Relaxed structures from a DFT study of Co(CH3N(CH3)CH2CHN(CH3)CH3)Cl2 adsorbed on Si-terminated CoSi2(111)

They can include metastable forms and reference structures, such as a clean host or a free molecule. Learned potentials proposed many of the starting structures, and made any amorphous part.

A slab (C6Cl2Co49H15N2Si96), relaxed in rev-vdW-DF2 with the first 72 atoms held:
170
Lattice="13.1029 0 0 -6.5515 11.3475 0 0 0 30" pbc="T T F"
Si 4.368 0 6
Si 10.919 0 6
Si 1.092 1.891 6
Si 7.643 1.891 6
Si -2.184 3.783 6
Si 4.368 3.783 6
Si 1.092 5.674 6
Si 7.643 5.674 6
Si -2.184 7.565 6
Si 4.368 7.565 6
Si -5.46 9.456 6
Si 1.092 9.456 6
Co 2.184 0 6.772
Co 8.735 0 6.772
Co -1.092 1.891 6.772
Co 5.46 1.891 6.772
Co 2.184 3.783 6.772
Co 8.735 3.783 6.772
Co -1.092 5.674 6.772
Co 5.459 5.674 6.772
Co -4.368 7.565 6.772
Co 2.184 7.565 6.772
Co -1.092 9.456 6.772
Co 5.459 9.456 6.772
Si 0 0 7.544
Si 6.551 0 7.544
Si 3.276 1.891 7.544
Si 9.827 1.891 7.544
Si 0 3.783 7.544
Si 6.551 3.783 7.544
Si -3.276 5.674 7.544
Si 3.276 5.674 7.544
Si 0 7.565 7.544
Si 6.551 7.565 7.544
Si -3.276 9.456 7.544
Si 3.276 9.456 7.544
Si 2.184 0 9.088
Si 8.735 0 9.088
Si -1.092 1.891 9.088
Si 5.46 1.891 9.088
Si 2.184 3.783 9.088
Si 8.735 3.783 9.088
Si -1.092 5.674 9.088
Si 5.459 5.674 9.088
Si -4.368 7.565 9.088
Si 2.184 7.565 9.088
Si -1.092 9.456 9.088
Si 5.459 9.456 9.088
Co 0 0 9.861
Co 6.551 0 9.861
Co 3.276 1.891 9.861
Co 9.827 1.891 9.861
Co 0 3.783 9.861
Co 6.551 3.783 9.861
Co -3.276 5.674 9.861
Co 3.276 5.674 9.861
Co 0 7.565 9.861
Co 6.551 7.565 9.861
Co -3.276 9.456 9.861
Co 3.276 9.456 9.861
Si 4.368 0 10.633
Si 10.919 0 10.633
Si 1.092 1.891 10.633
Si 7.643 1.891 10.633
Si -2.184 3.783 10.633
Si 4.368 3.783 10.633
Si 1.092 5.674 10.633
Si 7.643 5.674 10.633
Si -2.184 7.565 10.633
Si 4.368 7.565 10.633
Si -5.46 9.456 10.633
Si 1.092 9.456 10.633
Si 3.279 1.889 12.176
Si 9.817 1.888 12.186
Si 0.008 3.781 12.187
Si 6.545 3.774 12.178
Si -3.268 5.684 12.188
Si 3.276 5.672 12.188
Si -0.002 7.569 12.186
Si 6.545 7.556 12.186
Si -3.282 9.443 12.172
Si 3.267 9.451 12.191
Si -0.004 11.34 12.171
Si 6.552 11.344 12.186
Co 1.099 1.886 12.942
Co -2.178 3.781 12.935
Co 4.368 3.782 12.944
Co 1.09 5.681 12.934
Co 7.638 5.662 12.935
Co 7.639 9.447 12.936
Co -2.189 11.328 12.911
Co 4.369 11.345 12.937
Co 7.626 1.882 12.957
Co -2.174 7.585 12.968
Co 4.365 7.558 12.952
Co 1.078 9.454 12.957
Si -1.09 1.888 13.704
Si 5.444 1.887 13.706
Si 2.184 3.78 13.701
Si 8.733 3.776 13.68
Si -1.089 5.678 13.707
Si 5.464 5.662 13.729
Si -4.368 7.563 13.69
Si 2.182 7.568 13.72
Si 5.459 9.449 13.711
Si -4.377 11.336 13.691
Si 2.177 11.343 13.693
Si -1.085 9.471 13.765
Si -2.164 3.79 15.25
Si 1.093 5.696 15.245
Si -2.204 11.344 15.168
Si 4.398 11.334 15.247
Si 1.102 1.881 15.257
Si 7.598 1.873 15.282
Si 4.36 3.778 15.267
Si 7.642 5.652 15.251
Si 4.382 7.533 15.274
Si -2.148 7.622 15.289
Si 7.649 9.44 15.252
Si 1.083 9.472 15.287
Co 5.351 1.837 15.999
Co -1.071 1.888 16.007
Co 2.165 3.805 15.994
Co 8.733 3.762 15.959
Co 5.486 5.619 16.047
Co -1.082 5.705 16.005
Co -4.353 7.541 15.971
Co 2.187 7.571 16.02
Co 5.476 9.432 16.014
Co -4.322 11.315 15.983
Co 2.213 11.341 15.971
Co -1.088 9.603 16.126
Si 9.849 1.891 16.631
Si 9.836 5.65 16.632
Si 3.194 1.925 16.709
Si -0.014 3.798 16.688
Si 3.279 5.673 16.696
Si 6.563 7.532 16.685
Si 0.001 7.593 16.684
Si -3.312 9.402 16.749
Si 3.298 9.46 16.685
Si 6.553 11.333 16.656
Si 6.565 3.677 16.757
Si 6.642 0.178 16.898
Co -2.328 11.338 17.747
C 6.905 0.64 18.789
N 6.709 3.39 18.788
H -0.029 9.441 18.764
Cl 2.749 1.47 18.903
H 8.362 2.138 18.909
H 8.631 4.292 18.943
Cl -3.584 9.482 18.948
H 4.653 2.907 18.989
H 5.036 4.645 19.028
H 7.251 5.428 18.996
H 7.795 0.085 19.151
C 7.31 2.061 19.23
C 7.617 4.446 19.329
C 5.365 3.649 19.356
N -0.856 11.301 19.389
C -0.428 9.905 19.675
H -1.282 9.315 20.02
H 7.313 2.109 20.334
H 7.614 4.4 20.43
H 5.414 3.623 20.457
H 0.361 9.917 20.451
H 4.881 1.532 20.567
C 5.227 0.504 20.675
H -2.17 11.242 21.02
H 6.031 0.457 21.433

A slab (C6Cl2Co49H15N2Si96, net moment 0.9 μB), relaxed in rev-vdW-DF2 with the first 72 atoms held:
170
Lattice="13.1029 0 0 -6.5515 11.3475 0 0 0 30" pbc="T T F"
Si 4.368 0 6
Si 10.919 0 6
Si 1.092 1.891 6
Si 7.643 1.891 6
Si -2.184 3.783 6
Si 4.368 3.783 6
Si 1.092 5.674 6
Si 7.643 5.674 6
Si -2.184 7.565 6
Si 4.368 7.565 6
Si -5.46 9.456 6
Si 1.092 9.456 6
Co 2.184 0 6.772
Co 8.735 0 6.772
Co -1.092 1.891 6.772
Co 5.46 1.891 6.772
Co 2.184 3.783 6.772
Co 8.735 3.783 6.772
Co -1.092 5.674 6.772
Co 5.459 5.674 6.772
Co -4.368 7.565 6.772
Co 2.184 7.565 6.772
Co -1.092 9.456 6.772
Co 5.459 9.456 6.772
Si 0 0 7.544
Si 6.551 0 7.544
Si 3.276 1.891 7.544
Si 9.827 1.891 7.544
Si 0 3.783 7.544
Si 6.551 3.783 7.544
Si -3.276 5.674 7.544
Si 3.276 5.674 7.544
Si 0 7.565 7.544
Si 6.551 7.565 7.544
Si -3.276 9.456 7.544
Si 3.276 9.456 7.544
Si 2.184 0 9.088
Si 8.735 0 9.088
Si -1.092 1.891 9.088
Si 5.46 1.891 9.088
Si 2.184 3.783 9.088
Si 8.735 3.783 9.088
Si -1.092 5.674 9.088
Si 5.459 5.674 9.088
Si -4.368 7.565 9.088
Si 2.184 7.565 9.088
Si -1.092 9.456 9.088
Si 5.459 9.456 9.088
Co 0 0 9.861
Co 6.551 0 9.861
Co 3.276 1.891 9.861
Co 9.827 1.891 9.861
Co 0 3.783 9.861
Co 6.551 3.783 9.861
Co -3.276 5.674 9.861
Co 3.276 5.674 9.861
Co 0 7.565 9.861
Co 6.551 7.565 9.861
Co -3.276 9.456 9.861
Co 3.276 9.456 9.861
Si 4.368 0 10.633
Si 10.919 0 10.633
Si 1.092 1.891 10.633
Si 7.643 1.891 10.633
Si -2.184 3.783 10.633
Si 4.368 3.783 10.633
Si 1.092 5.674 10.633
Si 7.643 5.674 10.633
Si -2.184 7.565 10.633
Si 4.368 7.565 10.633
Si -5.46 9.456 10.633
Si 1.092 9.456 10.633
Si 0.014 0.022 12.189
Si 3.267 1.901 12.176
Si 9.832 1.888 12.18
Si 0.006 3.779 12.175
Si 6.528 3.788 12.187
Si -3.275 5.673 12.181
Si 3.271 5.677 12.175
Si 0.011 7.547 12.179
Si 6.545 7.573 12.187
Si -3.285 9.463 12.181
Si 3.275 9.453 12.182
Si 0.006 11.336 12.184
Co 4.355 0.011 12.918
Co 7.647 1.894 12.928
Co -2.179 3.781 12.93
Co 7.644 5.678 12.925
Co -2.187 7.569 12.922
Co 4.356 7.567 12.945
Co -5.463 9.469 12.944
Co 4.372 11.342 12.929
Co 1.11 1.917 12.988
Co 4.33 3.791 12.978
Co 1.105 5.652 12.975
Co 1.101 9.435 12.953
Si 2.189 0.009 13.732
Si -1.091 1.897 13.692
Si 5.456 1.893 13.663
Si 8.734 3.789 13.698
Si -1.101 5.679 13.675
Si 5.457 5.681 13.695
Si -4.37 7.573 13.709
Si -1.091 9.456 13.665
Si 5.46 9.458 13.72
Si 2.187 11.343 13.701
Si 2.178 3.775 13.82
Si 2.189 7.552 13.755
Si 4.365 0.016 15.222
Si 7.677 1.891 15.237
Si -2.184 3.805 15.232
Si 7.673 5.693 15.234
Si -2.196 7.597 15.232
Si 4.37 11.324 15.239
Si 1.095 1.892 15.315
Si 4.35 3.789 15.287
Si 1.116 5.662 15.252
Si 4.365 7.581 15.258
Si 1.122 9.421 15.273
Si -5.46 9.477 15.261
Co 5.481 1.907 15.934
Co -1.067 5.725 15.947
Co -1.092 9.491 15.944
Co 2.2 0.019 16.048
Co 11.989 1.871 15.971
Co 8.764 3.791 16.005
Co 5.501 5.689 15.978
Co -4.361 7.591 16.017
Co 5.455 9.45 16.03
Co 2.2 11.328 16.002
Co 2.178 7.47 16.096
Co 2.122 3.783 16.245
Si 6.566 0.015 16.607
Si 6.583 3.79 16.626
Si -3.278 5.699 16.649
Si 3.357 1.839 16.746
Si 9.816 1.881 16.688
Si -0.148 3.757 16.702
Si 3.415 5.629 16.746
Si 6.569 7.566 16.702
Si 3.27 9.44 16.701
Si -3.26 9.479 16.688
Si 6.546 11.343 16.702
Si -0.074 7.691 16.778
Co 0.787 5.809 17.702
H 2.094 3.844 18.1
C 2.948 4.56 18.382
H 4.967 3.737 18.602
H 3.529 7.199 18.641
N 3.59 2.166 18.823
H 5.637 1.622 18.914
Cl -0.647 4.148 18.85
C 3.957 3.609 19.032
Cl -0.243 7.67 19.028
H 4.487 0.265 19.092
H 1.467 2.302 19.1
N 2.279 5.572 19.242
H 2.175 0.693 19.321
C 4.684 1.313 19.357
C 2.332 1.764 19.506
C 3.135 6.741 19.557
H 4.033 3.789 20.119
H 2.521 7.49 20.073
H 3.977 6.443 20.209
H 1.267 4.116 20.429
H 4.721 1.417 20.454
C 1.777 5.072 20.544
H 2.419 1.953 20.588
H 1.063 5.806 20.941
H 2.607 4.967 21.264

A slab (C6Cl2Co49H15N2Si96), relaxed in rev-vdW-DF2 with the first 72 atoms held:
170
Lattice="13.1029 0 0 -6.5515 11.3475 0 0 0 30" pbc="T T F"
Si 4.368 0 6
Si 10.919 0 6
Si 1.092 1.891 6
Si 7.643 1.891 6
Si -2.184 3.783 6
Si 4.368 3.783 6
Si 1.092 5.674 6
Si 7.643 5.674 6
Si -2.184 7.565 6
Si 4.368 7.565 6
Si -5.46 9.456 6
Si 1.092 9.456 6
Co 2.184 0 6.772
Co 8.735 0 6.772
Co -1.092 1.891 6.772
Co 5.46 1.891 6.772
Co 2.184 3.783 6.772
Co 8.735 3.783 6.772
Co -1.092 5.674 6.772
Co 5.459 5.674 6.772
Co -4.368 7.565 6.772
Co 2.184 7.565 6.772
Co -1.092 9.456 6.772
Co 5.459 9.456 6.772
Si 0 0 7.544
Si 6.551 0 7.544
Si 3.276 1.891 7.544
Si 9.827 1.891 7.544
Si 0 3.783 7.544
Si 6.551 3.783 7.544
Si -3.276 5.674 7.544
Si 3.276 5.674 7.544
Si 0 7.565 7.544
Si 6.551 7.565 7.544
Si -3.276 9.456 7.544
Si 3.276 9.456 7.544
Si 2.184 0 9.088
Si 8.735 0 9.088
Si -1.092 1.891 9.088
Si 5.46 1.891 9.088
Si 2.184 3.783 9.088
Si 8.735 3.783 9.088
Si -1.092 5.674 9.088
Si 5.459 5.674 9.088
Si -4.368 7.565 9.088
Si 2.184 7.565 9.088
Si -1.092 9.456 9.088
Si 5.459 9.456 9.088
Co 0 0 9.861
Co 6.551 0 9.861
Co 3.276 1.891 9.861
Co 9.827 1.891 9.861
Co 0 3.783 9.861
Co 6.551 3.783 9.861
Co -3.276 5.674 9.861
Co 3.276 5.674 9.861
Co 0 7.565 9.861
Co 6.551 7.565 9.861
Co -3.276 9.456 9.861
Co 3.276 9.456 9.861
Si 4.368 0 10.633
Si 10.919 0 10.633
Si 1.092 1.891 10.633
Si 7.643 1.891 10.633
Si -2.184 3.783 10.633
Si 4.368 3.783 10.633
Si 1.092 5.674 10.633
Si 7.643 5.674 10.633
Si -2.184 7.565 10.633
Si 4.368 7.565 10.633
Si -5.46 9.456 10.633
Si 1.092 9.456 10.633
Si 6.562 0.003 12.186
Si 3.28 1.874 12.182
Si 9.835 1.893 12.185
Si -0.002 3.774 12.183
Si 6.556 3.786 12.184
Si -3.27 5.676 12.193
Si 3.268 5.665 12.183
Si 6.54 7.55 12.179
Si -0.013 7.568 12.191
Si -3.274 9.448 12.179
Si 3.249 9.454 12.192
Si 6.545 11.34 12.178
Co 1.085 1.882 12.933
Co 7.655 1.898 12.931
Co -2.176 3.777 12.949
Co 4.369 3.776 12.932
Co 1.08 5.672 12.926
Co 7.646 5.677 12.947
Co 4.354 7.557 12.934
Co 7.636 9.438 12.909
Co -2.161 11.324 12.942
Co 4.363 11.345 12.937
Co -2.187 7.575 12.968
Co 1.059 9.456 12.973
Si 5.461 1.884 13.698
Si 12.015 1.879 13.737
Si 2.182 3.77 13.685
Si 8.741 3.794 13.722
Si -1.101 5.675 13.73
Si 5.464 5.678 13.714
Si 2.172 7.561 13.711
Si 8.728 7.567 13.745
Si 5.449 9.447 13.696
Si -4.36 11.338 13.676
Si 2.181 11.345 13.72
Si -1.105 9.447 13.807
Si 7.668 1.908 15.235
Si 4.377 3.805 15.246
Si 1.094 5.662 15.23
Si 7.602 9.458 15.182
Si 1.095 1.866 15.253
Si 10.932 3.755 15.267
Si 7.654 5.708 15.279
Si -2.198 7.577 15.291
Si 4.365 7.562 15.255
Si 1.046 9.46 15.299
Si -2.169 11.332 15.262
Si 4.372 11.346 15.251
Co 5.459 1.899 15.984
Co 2.18 3.773 15.97
Co 8.743 3.79 16.024
Co -1.099 5.656 16.028
Co 5.472 5.695 16.016
Co 2.175 7.571 16.009
Co 5.454 9.45 15.993
Co -4.316 11.329 15.951
Co 2.188 11.344 16.022
Co -1.069 1.854 16.062
Co -4.372 7.618 16.073
Co -1.119 9.455 16.175
Si 6.594 0.085 16.671
Si 3.279 1.906 16.676
Si 9.829 1.893 16.72
Si 0.014 3.773 16.703
Si 6.55 3.776 16.661
Si 3.27 5.661 16.668
Si 9.819 5.685 16.685
Si 0.038 7.481 16.675
Si 3.29 9.451 16.678
Si 6.55 7.586 16.828
Si -6.488 11.294 16.764
Si -3.762 9.494 17.131
Co -4.89 11.091 18.378
Cl -1.916 9.429 18.467
Cl 2.992 1.566 18.899
H 6.334 5.336 18.957
H 8.015 5.947 18.968
H 4.518 6.765 19.002
N 6.51 7.44 19.003
H 4.681 8.526 19.145
H 6.002 10.015 19.137
C 7.071 9.87 19.332
C 7.006 6.093 19.379
H -4.671 8.16 19.388
C 5.108 7.568 19.464
C 7.401 8.429 19.669
H 12.462 0.789 19.871
N -5.526 10.886 20.203
H 7.03 6.003 20.479
H 5.066 7.475 20.563
C 0.081 0.57 20.668
H 7.296 8.263 20.763
H -3.776 9.851 20.791
H 0.637 1.488 20.901
C -4.505 10.556 21.207
H 2.577 0.13 21.482
H 12.654 0.219 21.571
H -4.973 10.126 22.111

A slab (C6Cl2Co49H15N2Si96), relaxed in rev-vdW-DF2 with the first 72 atoms held:
170
Lattice="13.1029 0 0 -6.5515 11.3475 0 0 0 30" pbc="T T F"
Si 4.368 0 6
Si 10.919 0 6
Si 1.092 1.891 6
Si 7.643 1.891 6
Si -2.184 3.783 6
Si 4.368 3.783 6
Si 1.092 5.674 6
Si 7.643 5.674 6
Si -2.184 7.565 6
Si 4.368 7.565 6
Si -5.46 9.456 6
Si 1.092 9.456 6
Co 2.184 0 6.772
Co 8.735 0 6.772
Co -1.092 1.891 6.772
Co 5.46 1.891 6.772
Co 2.184 3.783 6.772
Co 8.735 3.783 6.772
Co -1.092 5.674 6.772
Co 5.459 5.674 6.772
Co -4.368 7.565 6.772
Co 2.184 7.565 6.772
Co -1.092 9.456 6.772
Co 5.459 9.456 6.772
Si 0 0 7.544
Si 6.551 0 7.544
Si 3.276 1.891 7.544
Si 9.827 1.891 7.544
Si 0 3.783 7.544
Si 6.551 3.783 7.544
Si -3.276 5.674 7.544
Si 3.276 5.674 7.544
Si 0 7.565 7.544
Si 6.551 7.565 7.544
Si -3.276 9.456 7.544
Si 3.276 9.456 7.544
Si 2.184 0 9.088
Si 8.735 0 9.088
Si -1.092 1.891 9.088
Si 5.46 1.891 9.088
Si 2.184 3.783 9.088
Si 8.735 3.783 9.088
Si -1.092 5.674 9.088
Si 5.459 5.674 9.088
Si -4.368 7.565 9.088
Si 2.184 7.565 9.088
Si -1.092 9.456 9.088
Si 5.459 9.456 9.088
Co 0 0 9.861
Co 6.551 0 9.861
Co 3.276 1.891 9.861
Co 9.827 1.891 9.861
Co 0 3.783 9.861
Co 6.551 3.783 9.861
Co -3.276 5.674 9.861
Co 3.276 5.674 9.861
Co 0 7.565 9.861
Co 6.551 7.565 9.861
Co -3.276 9.456 9.861
Co 3.276 9.456 9.861
Si 4.368 0 10.633
Si 10.919 0 10.633
Si 1.092 1.891 10.633
Si 7.643 1.891 10.633
Si -2.184 3.783 10.633
Si 4.368 3.783 10.633
Si 1.092 5.674 10.633
Si 7.643 5.674 10.633
Si -2.184 7.565 10.633
Si 4.368 7.565 10.633
Si -5.46 9.456 10.633
Si 1.092 9.456 10.633
Si 3.266 1.899 12.181
Si 9.832 1.864 12.189
Si 0 3.776 12.182
Si 6.556 3.768 12.185
Si -3.27 5.668 12.183
Si 3.285 5.681 12.188
Si -0.006 7.558 12.175
Si 6.547 7.561 12.187
Si -3.302 9.445 12.189
Si 3.278 9.452 12.177
Si -0.014 11.343 12.166
Si 6.542 11.339 12.19
Co 4.342 -0.001 12.917
Co 1.086 1.886 12.94
Co 4.37 3.784 12.939
Co 10.918 3.766 12.932
Co 1.093 5.669 12.931
Co 7.649 5.667 12.926
Co -2.184 7.566 12.946
Co 1.087 9.458 12.918
Co 7.647 1.868 12.951
Co 4.376 7.576 12.964
Co 7.618 9.45 12.97
Co 4.371 11.325 12.976
Si 5.457 1.879 13.68
Si 12.006 1.881 13.729
Si 2.186 3.783 13.711
Si 8.739 3.77 13.704
Si -1.092 5.668 13.702
Si 5.464 5.671 13.714
Si -4.365 7.561 13.716
Si 2.19 7.555 13.714
Si -1.111 9.471 13.69
Si -4.38 11.341 13.726
Si 5.452 9.449 13.803
Si 2.192 11.342 13.754
Si 1.09 1.89 15.246
Si -2.178 3.785 15.243
Si 1.1 5.665 15.233
Si 7.667 5.665 15.226
Si 1.108 9.448 15.156
Si -2.227 11.343 15.224
Si 7.652 1.854 15.269
Si 4.369 3.757 15.253
Si -2.163 7.632 15.261
Si 4.36 7.566 15.282
Si 7.622 9.445 15.29
Si 4.355 11.314 15.297
Co 5.451 1.819 15.97
Co 11.993 1.878 16.037
Co 2.176 3.78 16.017
Co 8.734 3.768 16
Co -1.102 5.691 16.002
Co 5.456 5.652 16.014
Co -4.33 7.576 16.02
Co 2.182 7.569 16.02
Co -1.06 9.564 15.976
Co -4.372 11.315 16.042
Co 2.186 11.306 16.091
Co 5.46 9.438 16.171
Si 6.554 3.765 16.645
Si -0.009 7.522 16.623
Si 0.048 0.065 16.686
Si 3.256 1.893 16.67
Si 9.81 1.896 16.689
Si -0.015 3.785 16.695
Si 3.268 5.659 16.684
Si 9.818 5.651 16.68
Si 6.621 7.464 16.65
Si 3.158 9.426 16.847
Si -3.221 9.452 16.778
Si 6.709 0.239 17.115
Co 0.864 9.405 17.522
Cl 4.705 9.374 18.489
H -1.635 7.668 18.758
H 4.34 0.03 18.937
N -2.887 9.351 18.915
Cl 6.718 1.33 19.069
H -3.993 7.552 19.14
H -4.968 9.044 19.14
C -0.346 9.431 19.082
H 0.397 6.835 19.171
C -1.622 8.631 19.294
H -3.934 11.137 19.296
C -4.029 8.591 19.489
N 0.919 8.879 19.459
H -0.441 10.433 19.51
C -2.927 10.732 19.457
H 2.069 7.136 19.687
C 1.027 7.455 19.82
H 1.704 10.757 20.039
H -1.711 8.409 20.38
H 2.766 9.349 20.352
C 1.733 9.713 20.37
H -2.695 10.718 20.537
H -3.984 8.63 20.59
H 0.731 7.315 20.876
H 1.334 9.637 21.398

A slab (C6Cl2Co49H15N2Si96), relaxed in rev-vdW-DF2 with the first 72 atoms held:
170
Lattice="13.1029 0 0 -6.5515 11.3475 0 0 0 30" pbc="T T F"
Si 4.368 0 6
Si 10.919 0 6
Si 1.092 1.891 6
Si 7.643 1.891 6
Si -2.184 3.783 6
Si 4.368 3.783 6
Si 1.092 5.674 6
Si 7.643 5.674 6
Si -2.184 7.565 6
Si 4.368 7.565 6
Si -5.46 9.456 6
Si 1.092 9.456 6
Co 2.184 0 6.772
Co 8.735 0 6.772
Co -1.092 1.891 6.772
Co 5.46 1.891 6.772
Co 2.184 3.783 6.772
Co 8.735 3.783 6.772
Co -1.092 5.674 6.772
Co 5.459 5.674 6.772
Co -4.368 7.565 6.772
Co 2.184 7.565 6.772
Co -1.092 9.456 6.772
Co 5.459 9.456 6.772
Si 0 0 7.544
Si 6.551 0 7.544
Si 3.276 1.891 7.544
Si 9.827 1.891 7.544
Si 0 3.783 7.544
Si 6.551 3.783 7.544
Si -3.276 5.674 7.544
Si 3.276 5.674 7.544
Si 0 7.565 7.544
Si 6.551 7.565 7.544
Si -3.276 9.456 7.544
Si 3.276 9.456 7.544
Si 2.184 0 9.088
Si 8.735 0 9.088
Si -1.092 1.891 9.088
Si 5.46 1.891 9.088
Si 2.184 3.783 9.088
Si 8.735 3.783 9.088
Si -1.092 5.674 9.088
Si 5.459 5.674 9.088
Si -4.368 7.565 9.088
Si 2.184 7.565 9.088
Si -1.092 9.456 9.088
Si 5.459 9.456 9.088
Co 0 0 9.861
Co 6.551 0 9.861
Co 3.276 1.891 9.861
Co 9.827 1.891 9.861
Co 0 3.783 9.861
Co 6.551 3.783 9.861
Co -3.276 5.674 9.861
Co 3.276 5.674 9.861
Co 0 7.565 9.861
Co 6.551 7.565 9.861
Co -3.276 9.456 9.861
Co 3.276 9.456 9.861
Si 4.368 0 10.633
Si 10.919 0 10.633
Si 1.092 1.891 10.633
Si 7.643 1.891 10.633
Si -2.184 3.783 10.633
Si 4.368 3.783 10.633
Si 1.092 5.674 10.633
Si 7.643 5.674 10.633
Si -2.184 7.565 10.633
Si 4.368 7.565 10.633
Si -5.46 9.456 10.633
Si 1.092 9.456 10.633
Si -0.002 0.003 12.187
Si 3.272 1.887 12.178
Si 9.823 1.884 12.178
Si 0.005 3.778 12.185
Si 6.545 3.78 12.164
Si 3.28 5.671 12.177
Si 9.82 5.675 12.183
Si 0.002 7.557 12.187
Si 6.545 7.565 12.182
Si 3.279 9.448 12.189
Si -3.275 9.461 12.186
Si -0.007 11.344 12.184
Co 1.091 1.894 12.948
Co 7.625 1.884 12.949
Co -2.174 3.779 12.943
Co 4.37 3.78 12.926
Co 1.103 5.663 12.943
Co 7.622 5.68 12.949
Co -2.187 7.563 12.946
Co 1.087 9.455 12.931
Co 7.638 9.452 12.931
Co 4.369 0.009 12.953
Co 10.918 0 12.952
Co 4.375 7.553 12.951
Si 8.724 3.777 13.61
Si 2.182 0.004 13.701
Si 8.731 0 13.696
Si 5.455 1.891 13.736
Si 12.008 1.887 13.726
Si 2.185 3.776 13.714
Si -1.081 5.678 13.701
Si 5.455 5.667 13.747
Si 2.19 7.559 13.7
Si 8.73 7.567 13.707
Si -1.091 9.461 13.711
Si 5.459 9.452 13.715
Si 4.367 3.783 15.184
Si 7.63 9.444 15.241
Si 1.088 9.467 15.24
Si 4.367 0.02 15.27
Si 1.085 1.889 15.268
Si 7.629 1.913 15.276
Si -2.112 3.789 15.26
Si 1.126 5.662 15.261
Si 7.606 5.675 15.273
Si 4.382 7.535 15.271
Si -2.175 7.577 15.261
Si 4.373 11.342 15.277
Co 8.804 3.811 15.838
Co 8.727 0.014 15.986
Co 12.002 1.89 16.046
Co 2.26 3.765 16.02
Co -1.045 5.689 16.004
Co 2.189 7.578 15.991
Co 8.721 7.566 16.008
Co 5.455 9.435 16.016
Co -1.094 9.47 16.016
Co -4.386 11.324 15.989
Co 5.424 1.962 16.066
Co 5.428 5.586 16.093
Si -3.242 5.697 16.6
Si 6.541 0.015 16.654
Si 3.236 1.819 16.734
Si 9.789 1.925 16.715
Si 0.027 3.78 16.678
Si 6.542 7.549 16.682
Si 0.015 7.593 16.692
Si -3.28 9.455 16.692
Si 3.264 9.465 16.671
Si 6.541 11.332 16.702
Si 6.679 3.754 16.791
Si 3.237 5.725 16.759
Co 4.348 3.783 17.722
C 7.294 3.659 18.636
H 7.417 1.475 18.668
N 9.407 2.147 18.756
H 10.066 4.174 18.792
H 7.99 4.491 18.834
Cl 3.238 1.999 18.939
H 9.178 0.054 19.029
Cl 2.997 5.382 18.956
H 6.223 6.051 18.988
H 10.863 0.647 19.098
C 7.95 2.347 19.088
H 11.308 2.957 19.168
C 10.255 3.229 19.317
C 9.825 0.863 19.39
N 5.988 3.978 19.359
C 6.079 5.373 19.84
H 5.635 2.07 20.24
H 7.902 2.265 20.187
H 10.044 3.344 20.393
H 5.154 5.652 20.356
H 9.754 0.953 20.486
C 5.674 3.127 20.521
H 6.934 5.473 20.537
H 4.683 3.417 20.895
H 6.409 3.274 21.335
